Relaxed structures: amorphous Si78H22 at 2.096 g/cm³

A learned potential made each cell by melting and quenching, and DFT then relaxed it at 0 K.

A cell of the glass, at a fixed density (H26Si92), relaxed in r2SCAN+rVV10:
118
Lattice="12.7399 0 0 0 12.7399 0 0 0 12.7399" pbc="T T T"
Si 7.906 1.664 0.116
Si 5.75 2.613 0.13
Si 3.34 10.565 0.213
H 8.062 7.543 0.308
Si 2.865 0.098 0.385
H 11.756 1.717 0.492
Si 8.468 12.121 0.478
H 2.771 3.386 0.556
Si 5.863 4.979 0.648
H 0.834 10.43 0.643
H 12.08 4.851 0.902
Si 3.84 6.257 0.937
Si 7.026 10.392 0.937
Si 12.291 11.138 0.9
Si 4.786 0.93 1.478
H 10.138 5.454 1.471
H 11.1 7.454 1.49
Si 2.451 4.462 1.56
Si 8.079 8.364 1.552
Si 1.074 0.161 1.932
H 1.063 8.198 1.905
Si 0.171 4.368 2.043
Si 8.73 2.504 2.144
Si 9.269 4.718 2.421
Si 5.73 11.623 2.412
Si 4.401 8.014 2.513
Si 10.233 8.141 2.494
Si 3.772 10.315 2.478
Si 7.032 5.314 2.642
Si 9.475 11.916 2.644
Si 12.624 2.09 2.773
Si 11.134 10.302 2.803
Si 6.6 7.572 3.146
Si 10.387 1.247 3.231
Si 0.979 7.914 3.377
Si 4.767 2.083 3.495
Si 6.861 3.106 3.486
Si 1.82 11.334 3.475
Si 3.177 3.718 3.635
Si 12.736 5.878 3.914
Si 7.511 11.41 3.941
Si 3.071 7.773 4.346
Si 0.172 9.937 4.302
Si 1.468 2.283 4.473
Si 10.684 6.823 4.461
Si 9.861 4.653 4.724
Si 7.238 9.14 4.77
Si 3.345 5.578 5.086
Si 1.103 0.08 5.154
Si 4.737 0.794 5.401
Si 7.866 3.622 5.477
Si 10.376 1.067 5.558
Si 6.894 0.1 5.66
Si 1.218 5.401 5.908
Si 3.067 11.935 5.948
Si 3.294 9.536 5.964
Si 11.244 3.174 6.171
Si 10.907 8.055 6.419
Si 5.568 9.447 6.357
Si 0.869 3.198 6.491
Si 8.686 8.616 6.549
Si 12.126 10.087 6.537
Si 8.382 1.616 6.569
Si 10.488 11.755 6.72
Si 6.285 4.203 7.015
Si 4.599 5.714 7.003
Si 4.836 2.341 7.187
Si 6.437 11.369 7.326
Si 8.622 10.667 7.709
H 11.252 0.149 7.795
Si 5.623 7.617 7.762
Si 1.095 6.671 7.863
Si 2.613 2.342 7.965
Si 10.419 4.36 8.03
Si 7.828 7.007 8.01
Si 2.326 8.759 8
H 3.757 5.214 8.137
Si 11.482 6.495 8.062
Si 3.012 12.699 8.141
Si 8.065 4.554 8.573
Si 0.526 10.081 8.666
Si 8.081 2.117 8.875
H 0.464 3.924 8.897
H 1.715 5.793 8.902
Si 12.083 0.915 8.973
Si 5.115 12.178 9.091
Si 5.876 1.58 9.167
Si 11.974 3.257 9.403
Si 4.234 8.477 9.366
Si 1.149 12.232 9.379
Si 8.073 10.022 9.872
H 7.836 4.869 10.02
Si 8.567 7.765 10.071
Si 5.696 10.202 10.09
Si 10.826 7.186 10.159
Si 2.516 2.743 10.299
H 5.122 4.315 10.369
H 3.921 7.576 10.511
Si 12.357 8.896 10.474
Si 10.632 0.457 10.691
Si 4.816 2.892 10.745
H 1.875 4.002 10.775
H 11.987 3.457 10.881
Si 9.155 2.188 10.953
H 9.715 3.557 11.14
H 7.762 7.095 11.129
H 0.811 8.287 11.146
H 11.092 6.139 11.196
Si 9.384 11.357 11.245
Si 1.578 0.807 11.314
Si 11.047 9.992 12.015
H 6.569 5.507 12.178
H 2.299 9.726 12.296
Si 5.377 9.71 12.267
Si 12.224 0.575 12.381
H 3.363 6.809 12.376
H 5.293 8.219 12.363
H 10.369 8.843 12.695

A cell of the glass, at a fixed density (H26Si92), relaxed in r2SCAN+rVV10:
118
Lattice="12.7399 0 0 0 12.7399 0 0 0 12.7399" pbc="T T T"
Si 4.153 4.986 0.066
Si 7.095 9.841 0.33
H 9.863 2.643 0.382
Si 7.235 1.753 0.667
H 7.356 6.645 0.694
H 6.749 11.247 0.718
H 0.44 3.355 0.819
H 1.604 9.902 0.895
Si 4.31 7.109 1.018
H 6.049 0.974 1.145
H 2.411 2.773 1.667
Si 2.661 4.238 1.698
Si 10.205 4.938 1.667
Si 10.796 8.561 1.703
H 11.626 2.106 1.832
H 5.748 7.012 1.972
H 5.345 9.969 2.037
Si 8.429 9.013 2.106
Si 11.783 12.099 2.108
H 0.106 0.33 2.504
Si 1.621 9.423 2.467
H 7.326 4.141 2.627
H 2.408 0.964 2.679
Si 8.638 1.634 2.69
Si 10.687 2.852 2.714
Si 1.063 5.707 2.685
Si 11.529 6.538 2.655
H 3.604 4.476 2.84
Si 2.707 7.342 2.753
Si 12.151 9.993 2.949
Si 8.275 5.215 3.014
Si 7.097 7.262 2.951
Si 9.853 12.436 3.309
Si 5.194 10.398 3.462
H 5.592 4.079 3.564
Si 2.905 10.819 3.724
Si 8.552 10.55 3.927
Si 2.271 0.299 4.002
H 2.211 3.271 4.292
Si 6.652 12.018 4.326
H 4.189 2.384 4.425
Si 7.366 1.528 4.629
Si 5.503 3.037 4.625
Si 1.145 4.284 4.555
Si 5.836 8.357 4.6
Si 12.005 2.962 4.748
H 3.401 0.751 4.859
Si 10.685 6.871 4.912
Si 3.732 7.405 4.907
Si 0.403 0.892 5.296
Si 9.053 5.135 5.262
Si 11.703 10.298 5.26
Si 11.071 12.539 5.319
Si 9.782 9.088 5.449
Si 2.635 9.354 5.517
Si 10.349 3.458 6.345
Si 12.591 6.984 6.326
Si 5.657 11.842 6.418
Si 0.561 9.184 6.47
Si 5.322 4.366 6.582
Si 1.402 5.245 6.635
Si 7.288 5.679 6.739
Si 6.769 7.97 6.732
Si 3.597 5.977 6.829
Si 9.98 1.134 6.893
Si 3.976 10.345 7.06
H 3.176 1.196 7.189
Si 1.634 0.547 7.381
H 8.647 0.654 7.364
Si 8.63 9.15 7.515
Si 4.731 0.768 7.772
H 7.105 2.387 7.976
Si 7.178 10.982 7.97
H 10.829 8.17 8.133
Si 5.699 2.813 8.307
Si 11.033 4.708 8.271
Si 5.573 9.244 8.302
Si 11.696 6.99 8.528
Si 2.494 11.339 8.513
Si 0.51 4.159 8.566
Si 0.669 9.879 8.733
Si 11.235 0.821 8.85
Si 0.634 1.879 8.981
Si 7.737 5.168 8.973
Si 3.254 6.846 9.096
H 6.636 4.202 9.28
Si 1.047 7.662 9.566
Si 11.81 11.39 9.652
Si 8.728 8.357 9.835
Si 4.316 12.259 9.768
Si 9.615 4.152 10.002
Si 6.743 11.82 10.075
Si 9.584 1.84 10.242
Si 4.998 8.03 10.172
Si 7.002 6.875 10.31
Si 5.624 2.589 10.665
Si 0.689 4.813 10.82
Si 2.966 5.277 10.826
Si 10.665 7.282 10.802
Si 7.457 1.114 11.045
Si 1.553 1.438 11.104
Si 8.132 10.224 11.072
Si 3.861 1.17 11.342
Si 10.322 10.867 11.402
Si 0.472 12.135 11.428
H 2.136 9.353 11.508
Si 1.186 6.854 11.795
Si 9.844 5.412 12.032
Si 0.169 2.993 12.145
Si 0.92 9.958 12.104
Si 10.796 1.973 12.175
Si 7.563 5.754 12.248
Si 11.474 8.973 12.229
Si 4.989 8.907 12.391
Si 6.225 3.843 12.556
H 4.033 10.045 12.564
H 4.072 0.638 12.723
Si 11.294 12.519 12.676

A cell of the glass, at a fixed density (H26Si92), relaxed in r2SCAN+rVV10:
118
Lattice="12.7399 0 0 0 12.7399 0 0 0 12.7399" pbc="T T T"
Si 6.724 0.297 0.118
Si 8.786 1.35 0.112
Si 7.849 3.482 0.129
Si 5.451 9.083 0.133
Si 7.951 8.277 0.329
H 2.12 2.361 0.374
H 11.329 3.222 0.386
Si 5.566 3.427 0.593
H 8.67 4.627 0.627
Si 0.507 10.391 0.717
Si 10.893 10.88 0.979
H 3.208 0.134 1.137
Si 6.228 7.049 1.083
H 1.054 11.71 1.181
H 9.662 1 1.273
H 5.002 3.04 1.902
Si 2.553 5.423 1.928
Si 9.105 9.53 1.909
H 12.537 3.285 2.016
Si 3.858 9.846 1.956
H 2.147 3.993 2.075
Si 11.498 6.341 2.211
Si 6.061 12.689 2.286
Si 1.613 9.135 2.393
Si 3.741 12.184 2.353
H 12.593 0.254 2.576
H 8.537 2.684 2.673
Si 1.002 6.889 2.829
Si 11.596 3.995 2.926
Si 11.601 11.932 2.932
H 8.356 5.136 3.038
Si 7.307 10.773 3.036
H 6.422 1.15 3.089
H 1.811 1.638 3.41
Si 6.082 7.082 3.389
Si 9.941 7.755 3.361
Si 9.746 2.64 3.545
H 4.547 2.61 3.608
Si 4.149 5.854 3.633
Si 5.485 9.334 3.573
Si 2.424 0.465 4.107
Si 8.218 6.209 4.076
Si 0.223 10.233 4.103
Si 10.14 0.409 4.278
Si 4.401 3.753 4.545
H 9.32 3.31 4.809
Si 8.117 12.086 4.771
H 7.103 0.421 4.904
Si 2.077 6.456 4.916
Si 11.593 8.397 4.914
H 3.389 1.021 5.095
Si 12.576 4.018 5.063
Si 2.24 4.11 5.431
H 7.007 2.359 5.464
Si 0.858 12.107 5.548
Si 4.471 9.433 5.672
Si 12.545 6.298 5.777
H 5.375 0.96 5.892
Si 6.273 3.553 5.979
Si 11.483 0.36 6.214
Si 8.098 5.014 6.207
Si 2.524 8.211 6.328
Si 11.612 2.682 6.782
Si 8.29 11.373 6.936
Si 5.85 8.079 7.046
Si 11.281 9.194 7.029
Si 5.274 0.533 7.31
Si 4.757 11.033 7.342
H 5.873 3.245 7.39
Si 7.737 6.889 7.499
Si 9.644 3.738 7.601
Si 2.613 3.448 7.653
Si 10.498 11.329 7.653
Si 0.761 8.92 7.79
Si 1.5 12.654 7.791
Si 3.9 7.112 7.9
Si 12.669 5.781 8.035
Si 9.821 7.71 8.035
Si 6.72 10.013 8.01
H 0.38 0.807 8.251
Si 3.339 1.332 8.251
Si 7.367 0.326 8.354
Si 0.418 3.501 8.355
Si 10.514 5.612 8.802
Si 3.666 5.038 8.992
Si 8.676 2.131 9.144
Si 1.296 10.773 9.085
Si 3.563 10.387 9.239
Si 0.882 7.299 9.593
Si 6.97 6.864 9.745
Si 3.243 8.183 9.841
Si 9.675 10.9 9.916
Si 7.362 11.225 9.862
Si 9.974 8.627 10.119
Si 5.733 4.985 10.187
Si 3.604 1.138 10.584
Si 7.182 3.22 10.601
Si 1.955 5.409 10.611
Si 5.347 8.365 10.612
Si 0.55 3.501 10.673
Si 10.147 1.368 10.944
Si 12.101 8.369 11.029
Si 3.975 11.637 11.095
Si 10.389 5.493 11.163
Si 0.187 10.569 11.153
Si 8.692 7.103 11.269
Si 10.985 11.917 11.511
Si 5.549 1.893 11.601
Si 11.174 3.348 11.65
Si 1.726 1.82 11.78
Si 6.133 11.095 11.822
H 0.816 0.657 12.017
H 2.987 11.132 12.099
Si 5.185 5.503 12.419
Si 2.992 6.138 12.545
H 0.437 5.92 12.577
Si 11.861 6.636 12.611
H 2.828 7.625 12.66

A cell of the glass, at a fixed density (H26Si92), relaxed in r2SCAN+rVV10:
118
Lattice="12.7399 0 0 0 12.7399 0 0 0 12.7399" pbc="T T T"
Si 8.54 4.338 0.063
Si 10.874 4.458 0.222
H 10.404 7.419 0.197
Si 4.59 11.133 0.204
Si 9.928 11.622 0.18
Si 3.823 4.177 0.289
Si 11.669 6.632 0.258
H 5.304 4.072 0.441
Si 11.686 2.288 0.459
Si 2.327 11.376 0.654
Si 2.265 0.922 0.962
Si 9.825 1.068 1.025
H 2.054 6.32 1.034
Si 5.937 0.035 1.343
H 7.848 4.598 1.358
H 6.116 8.722 1.369
H 4.65 2.731 1.911
H 2.712 8.253 1.941
Si 0.268 1.329 2.016
Si 2.732 5.385 1.973
Si 4.165 1.35 2.224
H 5.799 5.678 2.205
Si 10.426 10.481 2.169
Si 12.537 7.057 2.348
Si 5.439 8.636 2.696
H 4.381 9.685 2.74
Si 1.395 10.77 2.707
H 9.817 4.693 2.802
Si 4.671 6.401 2.869
H 8.253 6.661 2.879
Si 1.613 8.471 2.921
Si 12.142 11.992 2.882
Si 7.417 0.154 3.279
Si 9.425 1.419 3.307
Si 0.784 5.165 3.285
Si 10.861 8.379 3.318
Si 12.548 3.058 3.516
H 7.289 4.462 3.626
Si 8.597 10.912 3.62
Si 10.279 3.591 3.695
Si 8.752 7.485 4.029
Si 7.127 9.191 4.212
Si 3.889 1.646 4.533
Si 11.043 0.245 4.719
Si 2.318 11.364 4.714
H 3.773 11.043 4.941
Si 6.882 4.69 5.047
Si 6.039 0.795 5.079
Si 4.789 5.634 5.068
Si 2.127 7.949 5.234
Si 11.612 9.276 5.331
Si 0.658 6.139 5.355
Si 1.998 0.73 5.547
Si 12.642 1.833 5.487
Si 10.013 11.033 5.529
Si 3.653 3.695 5.647
Si 10.03 4.343 5.914
Si 8.49 6.091 5.904
Si 1.01 9.906 5.96
Si 6.911 2.633 6.142
Si 6.631 9.934 6.416
Si 1.665 4.452 6.566
Si 3.958 7.212 6.588
Si 11.833 7.436 6.953
Si 6.115 12.194 6.98
Si 9.016 2.588 7.076
Si 8.756 10.315 7.345
Si 4.973 2.802 7.419
Si 12.713 3.15 7.433
Si 11.366 5.104 7.633
Si 2.234 0.235 7.825
Si 5.25 8.719 7.843
Si 2.454 6.085 7.985
Si 0.809 11.099 8.012
Si 8.371 6.898 8.14
Si 10.013 8.526 8.181
Si 4.47 0.611 8.298
Si 9.829 0.808 8.418
Si 7.95 12.185 8.479
Si 0.712 7.491 8.667
Si 0.687 1.543 8.975
Si 11.835 12.491 8.979
Si 8.573 3.429 9.196
Si 9.689 5.392 9.247
Si 3.837 9.794 9.372
Si 4.867 3.686 9.535
Si 6.673 7.832 9.466
Si 1.539 9.524 9.546
H 7.167 3.3 9.652
Si 2.794 4.701 9.743
H 0.034 6.766 9.79
H 5.782 4.777 9.991
Si 9.926 2.022 10.399
Si 10.111 9.296 10.355
H 10.129 5.99 10.536
Si 7.003 11.629 10.541
Si 1.262 3.104 10.556
Si 4.669 11.593 10.551
Si 4.745 1.594 10.669
Si 7.815 9.444 10.861
Si 11.209 11.287 10.954
Si 11.744 3.278 11.118
Si 5.403 7.14 11.326
H 10.711 8.285 11.251
Si 3.45 5.916 11.532
H 12.53 10.876 11.536
Si 4.232 9.139 11.69
H 7.974 5.254 11.775
H 12.515 6.875 11.803
Si 6.611 0.795 11.932
H 2.371 6.879 11.884
Si 1.885 9.616 11.87
Si 2.897 2.283 11.988
Si 8.467 2.093 12.219
H 7.566 8.995 12.27
H 6.305 6.818 12.467
H 1.031 8.66 12.64
H 8.51 11.305 12.57

A cell of the glass, at a fixed density (H26Si93), relaxed in r2SCAN+rVV10:
119
Lattice="12.7855 0 0 0 12.7855 0 0 0 12.7855" pbc="T T T"
Si 10.224 12.666 0.132
Si 3.032 10.607 0.154
Si 4.501 3.746 0.3
Si 0.945 0.783 0.357
H 10.207 1.317 0.513
Si 6.556 12.118 0.71
Si 3.788 8.628 1.081
Si 11.542 3.893 1.238
Si 0.618 5.332 1.188
Si 10.344 8.195 1.192
Si 7.247 1.44 1.277
Si 9.967 5.828 1.429
Si 6.085 8.65 1.374
Si 2.917 4.928 1.527
Si 1.921 11.981 1.693
Si 12.758 8.485 1.763
Si 5.101 2.133 1.916
Si 7.734 5.28 1.892
Si 0.264 2.267 2.138
Si 10.721 11.522 2.073
H 9.987 2.389 2.196
Si 9.147 9.844 2.298
H 3.157 8.487 2.434
Si 6.896 10.566 2.431
Si 0.104 10.711 2.556
H 3.468 5.744 2.655
Si 3.342 0.822 2.806
Si 6.613 7 2.923
Si 8.844 1.79 2.971
Si 2.297 2.999 3.146
Si 0.455 6.676 3.132
Si 10.954 7.021 3.396
H 5.317 6.488 3.462
Si 7.766 3.761 3.682
Si 10.207 0.019 3.917
Si 5.504 3.234 3.96
H 0.147 10.541 4.044
Si 12.115 1.328 4.072
H 4.739 4.495 4.204
H 1.345 6.651 4.325
Si 9.707 8.885 4.322
H 3.135 11.024 4.321
Si 4.089 12.174 4.491
H 3.973 8.677 4.609
Si 6.122 11.017 4.706
Si 7.954 7.416 4.798
H 0.611 0.739 4.935
H 11.835 2.543 4.895
H 8.407 2.066 5.346
Si 8.56 5.202 5.363
Si 9.945 10.989 5.419
Si 1.838 3.638 5.489
H 0.514 4.328 5.471
H 10.016 4.951 5.572
Si 4.789 9.315 5.687
H 12.332 8.121 5.856
Si 5.403 2.068 6.005
Si 1.581 1.484 6.204
H 12.044 5.744 6.206
Si 7.868 11.825 6.213
H 0.241 11.36 6.328
Si 7.603 1.362 6.395
Si 6.381 7.877 6.432
Si 3.705 0.53 6.458
H 5.711 6.561 6.676
Si 11.711 7.087 6.737
H 10.232 7.283 6.706
H 11.343 3.265 6.976
H 3.063 6.213 6.962
H 1.93 9.734 6.954
Si 11.679 11.22 6.953
Si 3.106 4.738 7.242
H 0.597 1.101 7.254
Si 5.278 3.877 7.433
Si 7.486 4.717 7.397
Si 3.324 9.812 7.496
Si 10.674 2.525 8.085
Si 8.401 2.735 8.144
Si 10.849 0.197 8.163
Si 8.715 11.846 8.417
Si 3.692 11.978 8.375
H 12.525 4.998 8.463
Si 7.225 8.524 8.484
H 1.165 7.676 8.737
Si 12.452 7.692 8.818
Si 11.539 9.812 8.843
Si 7.432 6.316 9.103
Si 9.179 9.685 9.059
Si 2.394 4.605 9.592
Si 3.447 8.715 9.604
Si 5.409 3.22 9.679
Si 12.528 0.546 9.783
Si 0.123 4.734 9.891
Si 1.953 12.406 9.882
Si 7.396 2.181 10.15
Si 11.779 2.739 10.148
Si 5.685 9.289 10.122
Si 5.356 11.617 10.058
Si 7.387 12.692 10.06
Si 5.649 5.478 10.301
Si 3.527 6.511 10.449
Si 11.868 6.73 10.883
Si 1.966 10.193 10.88
Si 3.539 3.052 11.009
Si 12.414 10.228 11.057
Si 7.873 6.322 11.381
Si 8.83 9.67 11.358
Si 2.798 0.956 11.648
Si 10.054 5.526 11.776
Si 10.855 8.717 11.825
Si 12.181 12.403 11.82
Si 10.398 3.263 12.019
Si 6.967 8.431 11.956
Si 8.295 11.809 11.997
Si 4.555 12.195 12.195
Si 8.08 2.786 12.285
Si 0.634 7.272 12.62
Si 6.694 4.631 12.667
Si 2.929 6.818 12.688

A cell of the glass, at a fixed density (H26Si92), relaxed in r2SCAN+rVV10:
118
Lattice="12.7399 0 0 0 12.7399 0 0 0 12.7399" pbc="T T T"
Si 5.151 3.988 0.061
Si 12.264 4.482 0.45
Si 5.666 6.184 0.41
Si 6.66 9.224 0.558
Si 3.716 7.514 0.732
Si 10.151 7.449 0.839
Si 5.76 11.437 0.922
Si 7.369 0.429 1.145
H 6.662 1.732 1.221
H 7.818 3.778 1.205
Si 2.167 10.594 1.193
Si 0.743 6.21 1.35
Si 12.258 8.266 1.438
Si 2.026 1.76 1.615
Si 10.83 3.11 1.652
Si 0.876 12.482 1.809
Si 6.744 7.352 2.053
Si 5.033 3.292 2.28
Si 8.769 4.081 2.312
Si 9.704 10.677 2.302
Si 8.833 6.455 2.436
H 8.608 9.651 2.465
Si 4.041 1.246 2.822
H 6.414 3.401 2.82
Si 3.216 7.81 3.003
Si 4.866 11.7 3.042
Si 8.574 12.587 3.069
Si 11.651 9.736 3.185
Si 1.863 5.527 3.253
Si 1.391 3.157 3.37
Si 3.081 10.191 3.556
Si 4.177 4.988 3.673
Si 12.55 11.835 3.724
Si 11.92 2.774 3.762
Si 5.293 7.024 3.824
Si 6.912 11.423 4.183
Si 9.161 7.308 4.544
Si 8.273 3.324 4.564
Si 2.901 2.005 4.722
Si 11.389 7.97 4.693
Si 0.289 6.221 4.839
Si 9.316 1.2 4.851
Si 11.594 0.827 4.988
Si 8.118 9.537 5.103
Si 1.552 11.219 5.077
Si 11.491 4.507 5.333
H 9.354 10.377 5.288
Si 4.256 3.649 5.603
Si 6.312 2.481 5.741
Si 9.24 5.217 5.658
Si 3.662 9.267 5.861
Si 6.297 0.026 5.95
H 8.673 0.627 6.072
Si 5.394 7.671 6.059
Si 2.284 0.399 6.244
Si 11.243 8.733 6.838
Si 0.383 10.015 6.759
Si 4.853 11.097 6.786
Si 1.447 6.078 6.916
Si 6.641 9.469 6.859
Si 0.135 0.863 6.986
H 7.14 12.629 7.181
Si 1.956 8.4 7.264
H 9.948 9.293 7.313
Si 12.485 4.505 7.52
Si 3.376 4.81 7.461
H 11.636 7.631 7.763
Si 9.027 5.008 7.948
H 9.393 3.545 7.959
Si 5.08 6.306 7.997
Si 6.644 2.653 8.058
Si 3.644 12.59 8.1
Si 0.115 11.687 8.282
H 7.863 1.911 8.488
Si 12.553 2.416 8.668
Si 6.843 4.907 8.754
Si 11.031 5.47 9.014
Si 4.783 1.708 9.108
Si 6.813 9.025 9.069
H 9.811 11.322 9.135
H 7.612 12.115 9.2
Si 3.273 3.473 9.428
H 7.84 7.993 9.374
Si 2.641 9.084 9.366
Si 2.122 11.419 9.439
H 9.46 1.983 9.581
Si 4.754 8.056 9.606
Si 11.065 11.914 9.701
H 5.385 11.537 9.904
Si 10.818 1.595 10.047
H 11.015 4.36 10.032
Si 6.816 11.143 9.982
H 10.868 8.454 10.12
Si 1.533 2.17 10.245
H 6.844 4.994 10.248
Si 11.708 7.237 10.331
H 5.198 1.235 10.469
Si 1.189 7.904 10.811
H 8.4 0.485 10.908
H 8.706 8.439 10.988
Si 1.989 0.082 11.273
H 3.919 10.497 11.38
H 7.196 11.189 11.413
H 9.544 5.222 11.519
Si 3.174 4.365 11.628
Si 11.783 10.916 11.671
Si 5.276 8.036 11.866
H 6.126 3.215 11.974
Si 10.789 5.885 12.028
Si 2.184 6.388 12.234
Si 8.972 0.278 12.263
Si 1.347 3.074 12.423
Si 8.77 8.916 12.386
Si 3.719 11.537 12.442
Si 12.678 0.077 12.521
Si 10.887 1.605 12.464
Si 0.62 9.415 12.497
Si 9.799 10.903 12.736
